Relaxed structures from a DFT study of interstitial H in amorphous InGaZnO4 (cooled at 3 K/ps)

They can include metastable forms and reference structures, such as a clean host or a free molecule. Learned potentials proposed many of the starting structures, and made any amorphous part.

A periodic cell (Ga24HIn24O96Zn24, charge +1), relaxed in r2SCAN:
169
Lattice="12.8775 0 0 0 12.8775 0 0 0 12.8775" pbc="T T T"
O 5.53 1.441 0.439
O 5.295 4.421 0.39
O 11.187 7.134 0.611
O 8.482 8.934 0.57
O 10.009 1.263 0.697
O 1.337 10.174 0.661
Zn 12.514 11.105 0.851
In 3.281 4.788 1.046
Zn 11.772 0.873 1.076
O 5.944 8.554 1.055
In 3.436 11.179 1.1
O 9.719 4.5 1.222
Ga 7.663 7.283 1.21
Zn 10.39 8.833 1.224
Zn 9.044 12.556 1.239
In 2.2 8.246 1.444
O 5.588 11.6 1.447
O 0.676 1.417 1.575
O 3.593 6.718 1.696
In 8.779 2.656 1.806
In 7.12 10.208 1.774
Ga 5.985 0.484 1.914
O 1.447 4.266 1.881
Ga 10.534 5.995 1.879
Zn 6.041 4.726 2.228
O 7.76 0.747 2.297
O 11.888 12.186 2.409
O 9.22 7.237 2.454
O 8.863 11.115 2.461
O 6.665 6.487 2.568
O 0.746 7.519 2.623
O 3.584 9.422 2.588
Ga 0.958 2.766 2.797
O 7.116 3.34 2.83
O 11.446 9.341 2.827
O 2.587 12.043 2.76
In 5.018 7.809 2.868
Zn 0.828 12.653 2.95
Zn 0.643 5.65 2.974
O 4.229 4.258 3.093
O 11.606 5.458 3.236
O 5.084 1.047 3.383
Ga 4.158 2.55 3.717
O 6.727 9.085 3.724
In 10.628 10.975 3.731
O 9.828 2.67 3.76
Ga 12.815 8.643 3.774
O 2.358 2.156 3.868
O 12.452 2.795 4.016
Zn 8.144 12.697 3.97
In 8.536 7.945 4.249
Zn 11.233 1.263 4.283
In 2.965 10.71 4.269
Ga 10.914 4.165 4.352
Zn 3.513 5.367 4.622
O 1.637 5.56 4.644
O 1.099 9.877 4.59
O 6.552 11.803 4.576
O 9.943 12.73 4.647
In 7.903 3.383 4.704
O 0.577 0.173 4.843
O 4.687 6.98 4.806
O 9.254 4.972 4.893
O 9.377 9.7 4.95
Ga 6.231 10.136 5.206
Ga 2.151 1.068 5.371
In 5.574 0.512 5.479
O 7.606 1.462 5.546
O 12.514 7.879 5.463
O 4.42 2.281 5.573
O 6.333 4.531 5.646
O 4.398 9.946 5.589
O 3.388 12.555 5.57
Ga 6.041 6.33 5.937
Ga 1.025 6.718 5.859
O 7.747 7.112 5.964
O 11.707 4.293 6.056
O 11.778 10.669 6.053
Zn 12.775 2.741 6.185
O 11.349 1.31 6.432
Zn 3.952 8.216 6.427
Ga 0.515 9.442 6.406
In 9.315 0.865 6.637
Ga 5.048 3.615 6.648
O 3.799 4.927 6.596
Zn 8.939 5.561 6.634
O 2.064 8.084 6.648
Ga 10.031 10.231 6.601
In 12.627 12.543 6.727
O 1.401 1.823 6.887
O 6.908 9.905 6.904
O 1.382 11.037 7.243
O 5.455 7.353 7.389
O 9.3 11.806 7.357
O 0.717 5.823 7.474
In 3.41 11.751 7.529
O 5.595 12.655 7.474
Ga 11.872 5.166 7.652
Zn 7.675 8.276 7.663
O 9.541 8.889 7.733
Zn 2.535 5.04 8.005
O 10.307 6.07 7.955
O 9.099 2.448 8.095
O 5.806 2.783 8.06
O 7.758 4.994 8.135
Ga 6.261 11.041 8.19
O 0.036 8.798 8.287
Zn 1.314 7.405 8.712
O 4.552 10.451 8.742
Ga 7.472 3.278 8.787
O 0.141 0.1 8.862
O 3.278 0.446 8.898
Zn 1.723 1.582 8.925
O 12.02 3.769 8.882
O 11.229 10.797 8.895
In 5.302 1.068 9.239
O 3.107 6.62 9.17
In 0.385 10.819 9.15
Ga 9.376 11.355 9.196
Ga 10.329 3.185 9.253
O 2.375 3.615 9.312
Ga 8.969 6.037 9.344
In 5.276 6.729 9.338
In 10.934 8.722 9.28
O 7.521 7.319 9.45
O 7.491 11.623 9.396
O 7.151 1.968 10.135
O 9.206 4.401 10.194
O 0.606 6.232 10.244
O 5.346 4.818 10.259
O 1.92 10.457 10.416
O 10.129 7.164 10.509
O 9.365 9.866 10.457
Zn 3.834 10.946 10.517
O 10.001 12.622 10.466
In 11.942 0.672 10.579
Ga 3.757 3.883 10.555
In 0.581 4.083 10.631
O 0.801 1.976 10.898
O 10.536 2.266 10.857
O 5.163 12.429 10.883
O 4.494 2.261 10.998
Zn 2.634 6.58 11.103
O 12.409 9.014 11.184
Zn 6.806 11.385 11.229
In 8.249 8.305 11.288
O 6.495 9.503 11.257
In 8.683 1.172 11.39
O 4.708 7.214 11.391
In 12.077 6.808 11.679
Ga 1.355 9.448 11.814
O 2.65 4.679 11.854
O 11.924 4.697 11.931
H 11.767 9.529 11.89
Zn 9.794 11.136 11.895
Zn 5.92 5.74 12.002
Ga 4.399 0.743 12.081
In 9.96 4.053 12.116
Zn 6.218 2.943 12.244
O 1.694 7.715 12.343
Ga 5.168 8.772 12.258
O 3.772 9.948 12.282
O 7.635 6.52 12.401
O 8.154 12.192 12.386
O 12.552 12.695 12.391
Zn 1.306 0.966 12.55
O 8.131 2.873 12.573
O 2.919 12.855 12.726
O 11.074 10.2 12.874

A periodic cell (Ga24HIn24O96Zn24, charge +1), relaxed in HSE06:
169
Lattice="12.8775 0 0 0 12.8775 0 0 0 12.8775" pbc="T T T"
O 11.064 10.198 0.003
O 5.289 4.46 0.424
O 5.469 1.432 0.485
O 11.168 7.1 0.604
O 8.473 8.927 0.589
O 10.019 1.296 0.734
O 1.341 10.176 0.659
Zn 12.513 11.108 0.816
Zn 11.777 0.865 1.082
In 3.274 4.804 1.07
O 5.925 8.563 1.053
In 3.427 11.183 1.093
O 9.683 4.494 1.185
Ga 7.653 7.289 1.212
Zn 10.402 8.811 1.207
Zn 8.99 12.602 1.204
In 2.192 8.246 1.465
O 5.583 11.592 1.467
O 0.684 1.423 1.576
O 3.569 6.714 1.748
In 8.778 2.661 1.809
In 7.109 10.2 1.762
Ga 5.961 0.469 1.939
O 1.454 4.271 1.907
Ga 10.503 5.972 1.871
O 7.732 0.77 2.298
Zn 6.028 4.746 2.275
O 8.824 11.151 2.433
O 11.904 12.174 2.398
O 9.204 7.213 2.469
O 6.646 6.514 2.565
O 0.718 7.541 2.62
O 3.574 9.42 2.581
Ga 0.964 2.764 2.8
O 7.141 3.371 2.836
O 11.42 9.33 2.844
O 2.594 12.028 2.758
In 5.01 7.824 2.867
Zn 0.624 5.668 2.981
Zn 0.837 12.662 2.953
O 4.223 4.248 3.109
O 11.585 5.418 3.207
O 5.09 1.054 3.409
In 10.581 10.986 3.65
Ga 4.151 2.546 3.732
O 6.741 9.103 3.716
O 9.829 2.666 3.751
Ga 12.806 8.661 3.786
O 2.359 2.148 3.875
O 12.456 2.778 4.014
Zn 8.134 12.713 3.963
In 8.537 7.979 4.238
Zn 11.214 1.258 4.276
In 2.961 10.706 4.264
Ga 10.914 4.151 4.357
Zn 3.504 5.382 4.626
O 1.631 5.6 4.643
O 1.106 9.876 4.598
O 6.556 11.819 4.602
O 9.94 12.707 4.633
In 7.906 3.374 4.709
O 4.702 6.983 4.801
O 0.604 0.155 4.852
O 9.26 4.927 4.922
O 9.408 9.711 4.935
Ga 6.224 10.146 5.195
Ga 2.162 1.058 5.375
In 5.58 0.521 5.494
O 12.519 7.891 5.469
O 4.4 9.927 5.543
O 7.627 1.466 5.559
O 4.433 2.284 5.578
O 3.401 12.552 5.582
O 6.34 4.542 5.653
Ga 6.057 6.342 5.927
Ga 1.023 6.734 5.875
O 7.76 7.125 5.944
O 11.733 4.294 6.045
O 11.819 10.664 6.13
Zn 12.779 2.722 6.156
O 11.355 1.287 6.403
Zn 3.956 8.216 6.415
Ga 0.53 9.444 6.418
In 9.333 0.855 6.634
Ga 5.044 3.631 6.641
O 3.779 4.917 6.592
Zn 8.944 5.574 6.636
Ga 10.058 10.24 6.58
O 2.065 8.093 6.651
In 12.647 12.545 6.721
O 1.404 1.811 6.883
O 6.886 9.903 6.896
O 1.407 11.044 7.258
O 5.451 7.332 7.39
O 9.356 11.811 7.364
O 0.712 5.834 7.483
In 3.404 11.792 7.544
O 5.597 12.674 7.479
Ga 11.873 5.16 7.641
Zn 7.695 8.29 7.659
O 9.555 8.923 7.73
Zn 2.537 5.043 8.02
O 10.316 6.068 7.955
O 9.139 2.46 8.055
O 5.797 2.801 8.05
O 7.784 4.976 8.141
Ga 6.249 11.05 8.173
O 0.039 8.797 8.305
Ga 7.49 3.247 8.725
Zn 1.299 7.393 8.736
O 4.539 10.486 8.73
O 0.128 0.089 8.854
O 3.291 0.476 8.907
Zn 1.716 1.588 8.926
O 12.02 3.778 8.88
O 11.247 10.777 8.994
In 0.396 10.815 9.136
In 5.309 1.088 9.235
Ga 10.334 3.192 9.247
O 3.098 6.625 9.179
Ga 9.385 11.331 9.192
O 2.379 3.625 9.341
Ga 8.974 6.024 9.344
In 5.26 6.733 9.334
In 10.932 8.721 9.278
O 7.534 7.312 9.438
O 7.501 11.59 9.368
O 7.195 1.905 10.021
O 9.239 4.403 10.204
O 5.324 4.847 10.262
O 0.609 6.216 10.294
O 1.898 10.464 10.43
O 10.137 7.165 10.492
O 9.345 9.843 10.458
Zn 3.82 10.967 10.513
O 9.997 12.614 10.452
In 11.934 0.654 10.566
Ga 3.765 3.883 10.577
In 0.574 4.074 10.629
O 10.523 2.238 10.831
O 0.782 1.974 10.882
O 5.172 12.45 10.871
O 4.542 2.279 11.018
Zn 2.636 6.56 11.116
O 12.422 8.95 11.222
Zn 6.808 11.385 11.197
In 8.658 1.155 11.323
In 8.229 8.297 11.283
O 6.504 9.507 11.272
O 4.723 7.241 11.372
In 12.011 6.759 11.659
Ga 1.361 9.437 11.822
O 2.671 4.67 11.886
O 11.909 4.658 11.921
H 11.791 9.469 11.881
Zn 9.801 11.121 11.873
Zn 5.905 5.757 11.998
Ga 4.4 0.746 12.071
In 9.965 3.981 12.112
Ga 5.163 8.789 12.254
O 3.798 9.991 12.275
Zn 6.193 2.952 12.383
O 7.618 6.543 12.402
O 1.79 7.745 12.359
O 8.159 12.204 12.352
O 12.54 12.713 12.381
Zn 1.301 0.966 12.542
O 8.112 2.817 12.548
O 2.92 12.86 12.71

A periodic cell (Ga24HIn24O96Zn24, charge +1), relaxed in r2SCAN:
169
Lattice="12.8775 0 0 0 12.8775 0 0 0 12.8775" pbc="T T T"
H 12.445 4.47 0.152
O 5.264 4.404 0.342
O 5.414 1.483 0.452
O 10.684 10.747 0.49
O 9.99 1.129 0.632
O 11.105 7.197 0.636
O 8.393 8.927 0.582
O 1.251 10.155 0.742
Zn 11.746 0.594 0.91
In 3.256 4.765 1.024
Zn 9.201 12.155 0.953
O 5.899 8.524 1.086
In 3.416 11.183 1.113
Ga 7.605 7.282 1.208
Zn 10.275 8.921 1.165
O 9.811 4.464 1.282
O 0.61 1.353 1.449
In 2.19 8.244 1.437
Zn 12.416 10.751 1.36
O 5.534 11.593 1.462
O 3.553 6.698 1.676
Ga 6.048 0.479 1.833
In 8.812 2.499 1.797
O 1.338 4.258 1.775
In 7.035 10.201 1.818
Ga 10.484 6.043 1.931
O 7.812 0.65 2.234
Zn 6.059 4.667 2.158
O 9.185 7.284 2.481
O 6.636 6.444 2.559
O 0.721 7.499 2.613
O 3.555 9.396 2.63
O 8.765 11.049 2.552
O 11.857 12.296 2.614
Ga 0.91 2.708 2.678
O 7.149 3.306 2.784
O 11.567 9.445 2.762
O 2.568 12.034 2.759
In 4.978 7.761 2.888
O 4.208 4.243 3.042
Zn 0.625 5.622 2.989
Zn 0.853 12.745 2.958
O 5.169 1.046 3.348
O 11.58 5.476 3.259
Ga 4.167 2.507 3.607
O 2.357 2.118 3.72
In 10.531 10.951 3.744
O 9.815 2.629 3.754
Ga 12.838 8.623 3.797
O 6.678 9.04 3.773
O 12.434 2.756 3.936
Zn 8.122 12.614 3.883
Zn 11.17 1.186 4.185
Ga 10.882 4.138 4.334
In 8.465 7.896 4.291
In 2.944 10.731 4.289
Zn 3.504 5.327 4.608
O 1.625 5.549 4.643
O 1.085 9.873 4.615
O 6.54 11.766 4.598
In 7.876 3.343 4.677
O 9.861 12.664 4.732
O 4.66 6.952 4.825
O 0.72 0.187 4.877
O 9.22 4.937 4.901
O 9.465 9.588 4.995
Ga 6.185 10.117 5.238
Ga 2.27 1.153 5.356
In 5.601 0.515 5.463
O 4.352 2.266 5.502
O 12.489 7.872 5.467
O 3.45 12.572 5.534
O 7.594 1.477 5.615
O 4.356 9.949 5.643
O 6.314 4.507 5.657
Ga 0.987 6.692 5.866
Zn 12.803 2.735 6.036
O 11.716 4.291 6.015
Ga 5.997 6.3 5.987
O 7.717 7.087 6.028
O 11.806 10.659 6.231
O 11.351 1.323 6.33
Zn 3.905 8.203 6.438
Ga 0.521 9.437 6.438
Ga 5.004 3.571 6.615
O 3.793 4.921 6.585
Ga 10.02 10.24 6.631
In 9.326 0.857 6.681
Zn 8.867 5.47 6.659
O 2.021 8.057 6.663
In 12.651 12.577 6.654
O 1.504 2.017 6.796
O 6.933 9.889 6.912
O 1.455 11.031 7.207
O 5.391 7.343 7.408
O 0.672 5.823 7.491
In 3.468 11.74 7.484
O 9.448 11.804 7.491
O 5.61 12.624 7.473
Ga 11.825 5.137 7.631
Zn 7.738 8.295 7.691
O 10.26 6.047 7.928
O 9.597 8.974 7.86
O 5.764 2.74 8.028
Zn 2.522 5.069 7.979
O 9.069 2.496 8.122
O 7.714 5.007 8.203
Ga 6.236 10.996 8.21
O 0.039 8.875 8.329
O 0.183 0.205 8.72
Zn 1.246 7.402 8.743
O 3.265 0.458 8.819
Zn 1.748 1.638 8.796
Ga 7.397 3.28 8.79
O 4.531 10.416 8.752
O 11.963 3.799 8.926
In 0.538 10.943 9.111
O 3.041 6.633 9.202
In 5.28 1.042 9.25
Ga 10.259 3.225 9.324
O 2.37 3.637 9.278
Ga 9.306 11.423 9.348
Ga 8.984 6.116 9.357
In 5.242 6.756 9.354
In 11.006 8.817 9.385
O 7.433 11.578 9.423
O 7.532 7.379 9.462
O 11.417 10.963 9.51
O 9.878 0.07 10.203
O 7.084 2.067 10.213
O 5.317 4.83 10.236
O 9.249 4.528 10.258
O 0.467 6.214 10.258
In 11.866 0.763 10.402
Ga 3.737 3.89 10.546
O 10.152 7.221 10.534
O 1.93 10.452 10.482
In 0.601 4.094 10.552
O 9.435 9.964 10.585
Zn 3.838 10.899 10.553
O 0.745 2.005 10.849
O 5.103 12.417 10.877
O 4.406 2.241 10.971
O 10.552 2.418 10.971
Zn 2.634 6.625 11.142
In 8.258 8.396 11.306
O 12.32 9.091 11.312
O 6.445 9.507 11.258
Zn 6.812 11.394 11.289
O 4.681 7.204 11.409
In 8.681 1.183 11.497
Zn 11.105 10.819 11.525
O 2.609 4.699 11.828
In 12.129 6.99 11.755
Ga 1.204 9.504 11.856
Zn 5.936 5.722 11.981
Ga 4.336 0.732 12.076
O 12.457 12.566 12.109
Zn 6.197 2.889 12.172
In 9.829 4.122 12.173
O 12.052 4.693 12.168
O 1.581 7.722 12.341
Ga 5.148 8.761 12.283
O 3.726 9.897 12.35
Zn 1.218 0.845 12.409
O 7.637 6.523 12.394
O 7.868 12.401 12.452
O 8.096 2.921 12.637
O 2.857 12.809 12.692

A periodic cell (Ga24HIn24O96Zn24, charge +1), relaxed in HSE06:
169
Lattice="12.8775 0 0 0 12.8775 0 0 0 12.8775" pbc="T T T"
H 12.443 4.455 0.14
O 5.256 4.45 0.384
O 5.366 1.467 0.507
O 10.672 10.743 0.482
O 9.987 1.149 0.634
O 11.095 7.173 0.629
O 8.388 8.925 0.589
O 1.249 10.156 0.738
Zn 11.744 0.614 0.918
Zn 9.188 12.175 0.925
In 3.248 4.786 1.049
O 5.886 8.538 1.081
In 3.41 11.188 1.107
O 9.773 4.454 1.242
Ga 7.591 7.293 1.207
Zn 10.278 8.907 1.152
Zn 12.409 10.76 1.338
In 2.175 8.248 1.445
O 0.615 1.372 1.461
O 5.526 11.584 1.496
O 3.534 6.706 1.704
In 8.803 2.495 1.787
O 1.35 4.268 1.803
In 7.03 10.198 1.798
Ga 6.03 0.463 1.866
Ga 10.453 6.02 1.913
O 7.794 0.664 2.235
Zn 6.043 4.692 2.217
O 9.171 7.266 2.49
O 8.741 11.067 2.527
O 6.616 6.477 2.556
O 0.708 7.523 2.621
O 3.541 9.395 2.618
O 11.862 12.301 2.604
Ga 0.919 2.718 2.69
O 7.17 3.331 2.781
O 11.567 9.46 2.76
O 2.568 12.017 2.757
In 4.966 7.783 2.882
Zn 0.602 5.644 2.998
Zn 0.861 12.762 2.963
O 4.198 4.233 3.06
O 11.557 5.438 3.225
O 5.181 1.058 3.381
Ga 4.16 2.503 3.63
O 2.357 2.109 3.736
O 9.822 2.616 3.728
In 10.505 10.965 3.686
Ga 12.836 8.65 3.807
O 6.693 9.065 3.761
O 12.442 2.747 3.94
Zn 8.113 12.619 3.875
Zn 11.168 1.176 4.175
Ga 10.886 4.117 4.332
In 8.472 7.947 4.278
In 2.944 10.73 4.285
Zn 3.493 5.341 4.616
O 1.618 5.587 4.643
O 1.095 9.881 4.629
O 6.548 11.786 4.633
In 7.883 3.33 4.669
O 9.857 12.647 4.719
O 4.675 6.955 4.813
O 0.732 0.171 4.886
O 9.23 4.882 4.922
O 9.501 9.607 4.98
Ga 6.18 10.127 5.228
Ga 2.27 1.139 5.366
In 5.607 0.526 5.484
O 4.357 2.266 5.516
O 12.497 7.892 5.47
O 7.607 1.487 5.628
O 4.361 9.926 5.589
O 3.454 12.567 5.555
O 6.32 4.516 5.651
Ga 0.988 6.714 5.876
Zn 12.797 2.713 6.028
O 11.734 4.288 6.008
Ga 6.017 6.311 5.963
O 7.732 7.097 5.996
O 11.357 1.292 6.309
O 11.84 10.668 6.285
Zn 3.915 8.202 6.423
Ga 0.537 9.445 6.45
Ga 5.008 3.586 6.608
O 3.774 4.906 6.581
Ga 10.053 10.258 6.619
In 9.342 0.843 6.659
Zn 8.885 5.485 6.653
O 2.027 8.069 6.664
In 12.676 12.581 6.666
O 1.486 1.975 6.81
O 6.9 9.879 6.909
O 1.469 11.042 7.239
O 5.39 7.312 7.404
O 0.673 5.834 7.492
In 3.454 11.795 7.515
O 9.461 11.812 7.489
O 5.606 12.642 7.481
Ga 11.833 5.135 7.617
Zn 7.756 8.303 7.682
O 9.608 8.99 7.835
O 10.278 6.052 7.924
O 5.767 2.757 8.015
Zn 2.526 5.069 7.994
O 9.127 2.482 8.085
O 7.762 4.97 8.202
Ga 6.221 11.005 8.195
O 0.04 8.865 8.338
O 0.163 0.181 8.742
Ga 7.438 3.231 8.723
O 4.512 10.454 8.742
O 3.287 0.503 8.843
Zn 1.733 1.635 8.822
Zn 1.24 7.394 8.755
O 11.978 3.809 8.92
In 0.52 10.919 9.114
O 3.034 6.636 9.208
In 5.306 1.065 9.253
Ga 10.281 3.226 9.304
O 2.379 3.646 9.309
In 5.22 6.758 9.347
Ga 9.307 11.399 9.336
Ga 8.994 6.094 9.352
O 7.55 7.362 9.445
In 10.996 8.802 9.363
O 7.44 11.547 9.4
O 11.409 10.922 9.507
O 7.147 1.977 10.091
O 5.298 4.862 10.245
O 9.305 4.525 10.262
O 0.478 6.203 10.299
O 9.901 12.86 10.284
In 11.868 0.739 10.426
O 10.166 7.215 10.517
O 1.902 10.463 10.495
Ga 3.749 3.894 10.569
In 0.602 4.09 10.552
O 9.42 9.926 10.563
Zn 3.815 10.92 10.552
O 0.738 2.008 10.841
O 10.539 2.376 10.93
O 5.106 12.435 10.866
O 4.483 2.275 11.012
Zn 2.628 6.616 11.154
In 8.241 8.38 11.294
O 12.31 9.067 11.322
O 6.456 9.503 11.263
Zn 6.808 11.393 11.26
In 8.642 1.159 11.446
O 4.679 7.234 11.389
Zn 11.054 10.793 11.509
In 12.079 6.976 11.732
O 2.628 4.696 11.857
Ga 1.185 9.497 11.86
Zn 5.911 5.746 11.98
Ga 4.35 0.736 12.071
O 12.467 12.585 12.136
In 9.846 4.042 12.159
O 12.041 4.658 12.161
Zn 6.158 2.912 12.333
Ga 5.146 8.778 12.275
O 3.752 9.94 12.342
Zn 1.223 0.85 12.42
O 7.609 6.553 12.391
O 1.615 7.744 12.35
O 7.839 12.409 12.443
O 8.075 2.882 12.6
O 2.87 12.82 12.687

A periodic cell (Ga24HIn24O96Zn24, charge +1), relaxed in r2SCAN:
169
Lattice="12.8775 0 0 0 12.8775 0 0 0 12.8775" pbc="T T T"
O 5.288 4.367 0.348
O 5.498 1.441 0.384
O 10.731 10.736 0.523
O 10.013 1.098 0.619
O 8.384 8.915 0.603
O 11.107 7.23 0.659
O 1.259 10.137 0.747
Zn 11.764 0.539 0.905
In 3.282 4.754 1.03
Zn 9.219 12.164 1.01
O 5.884 8.516 1.091
In 3.419 11.173 1.104
Ga 7.62 7.257 1.231
Zn 10.27 8.923 1.177
O 9.721 4.499 1.277
O 0.619 1.323 1.438
Zn 12.441 10.706 1.434
O 5.548 11.593 1.422
In 2.202 8.226 1.466
O 3.566 6.683 1.705
Ga 6.041 0.481 1.832
In 8.826 2.514 1.757
O 1.43 4.229 1.844
In 7.034 10.188 1.81
Ga 10.501 6.027 1.908
O 7.826 0.621 2.172
Zn 6.077 4.649 2.165
O 9.194 7.272 2.491
O 6.644 6.429 2.578
O 0.712 7.483 2.61
O 3.567 9.397 2.629
O 8.765 11.026 2.573
O 11.864 12.285 2.637
Ga 0.915 2.686 2.67
O 7.148 3.262 2.77
O 11.555 9.434 2.806
O 2.581 12.027 2.752
In 4.989 7.753 2.895
Zn 0.631 5.595 2.965
Zn 0.866 12.739 2.959
O 4.239 4.234 3.062
O 5.16 1.045 3.335
O 11.588 5.468 3.252
Ga 4.154 2.503 3.621
O 2.353 2.088 3.738
O 9.819 2.634 3.731
Ga 12.832 8.592 3.807
O 6.69 9.036 3.768
In 10.524 10.94 3.782
O 12.442 2.74 3.936
Zn 8.117 12.638 3.868
Zn 11.171 1.184 4.16
Ga 10.887 4.136 4.321
In 8.473 7.888 4.289
In 2.947 10.728 4.286
Zn 3.515 5.327 4.601
O 1.638 5.555 4.628
O 1.088 9.859 4.601
O 6.532 11.774 4.572
In 7.884 3.351 4.657
O 9.856 12.676 4.714
O 4.678 6.95 4.834
O 0.733 0.144 4.882
O 9.228 4.935 4.911
O 9.48 9.556 5.049
Ga 6.182 10.122 5.215
Ga 2.257 1.136 5.374
In 5.599 0.512 5.462
O 4.359 2.26 5.512
O 12.498 7.861 5.483
O 3.453 12.565 5.543
O 7.594 1.473 5.58
O 6.327 4.513 5.646
O 4.359 9.942 5.63
Ga 1.005 6.682 5.861
Zn 12.791 2.741 6.045
O 11.706 4.301 6.011
Ga 6.025 6.304 5.988
O 7.745 7.102 6.046
O 11.35 1.328 6.313
O 11.8 10.637 6.264
Zn 3.928 8.194 6.434
Ga 0.543 9.436 6.417
Ga 5.016 3.58 6.604
O 3.788 4.912 6.583
In 12.637 12.575 6.647
In 9.324 0.89 6.667
Zn 8.905 5.494 6.665
O 2.042 8.052 6.657
Ga 10.003 10.246 6.668
O 1.465 1.973 6.822
O 6.931 9.907 6.885
O 1.443 11.013 7.223
O 5.424 7.352 7.406
O 0.682 5.815 7.478
In 3.445 11.743 7.494
O 9.467 11.848 7.455
O 5.611 12.643 7.481
Ga 11.827 5.152 7.625
Zn 7.679 8.311 7.709
O 5.778 2.765 8.025
Zn 2.517 5.034 7.984
O 10.294 6.149 7.954
O 9.059 2.522 8.102
O 9.491 9.164 8.067
O 7.723 5.028 8.181
Ga 6.237 11.009 8.188
O 0.066 8.841 8.296
O 0.118 0.119 8.729
Zn 1.324 7.396 8.709
O 4.531 10.426 8.742
O 3.241 0.474 8.807
Zn 1.727 1.661 8.843
Ga 7.406 3.297 8.806
O 11.949 3.803 8.896
In 0.46 10.901 9.108
In 5.249 1.079 9.23
O 3.096 6.612 9.175
Ga 10.25 3.242 9.313
O 2.325 3.65 9.312
In 11.107 8.615 9.303
Ga 9.361 11.387 9.297
Ga 8.939 6.112 9.365
In 5.254 6.734 9.356
O 7.475 11.484 9.403
O 7.473 7.379 9.472
O 11.296 10.757 9.53
O 9.897 0.08 10.101
O 7.08 2.049 10.211
O 9.205 4.515 10.248
O 5.321 4.805 10.245
O 0.566 6.285 10.235
In 11.861 0.786 10.396
O 10.021 7.316 10.522
O 1.888 10.438 10.465
Zn 3.799 10.887 10.531
Ga 3.714 3.894 10.555
In 0.516 4.122 10.626
O 0.751 1.987 10.815
O 5.07 12.423 10.843
O 10.559 2.401 10.938
O 4.379 2.235 10.951
O 9.283 10.214 10.964
Zn 2.612 6.599 11.115
Zn 6.704 11.415 11.237
In 8.214 8.354 11.33
O 12.348 9.022 11.301
O 6.432 9.503 11.285
O 4.667 7.188 11.415
In 8.724 1.152 11.471
Zn 11.28 10.766 11.575
H 8.865 10.869 11.595
In 12.23 6.905 11.848
O 2.618 4.7 11.852
Ga 1.232 9.466 11.863
O 11.95 4.808 12.001
Zn 5.913 5.71 11.994
Ga 4.33 0.745 12.062
Zn 6.259 2.892 12.139
O 12.46 12.526 12.062
In 9.968 4.138 12.16
Ga 5.127 8.742 12.29
O 3.708 9.897 12.324
O 8.057 12.204 12.315
Zn 1.219 0.84 12.389
O 7.605 6.523 12.408
O 1.607 7.697 12.377
O 8.165 2.892 12.591
O 2.863 12.814 12.694
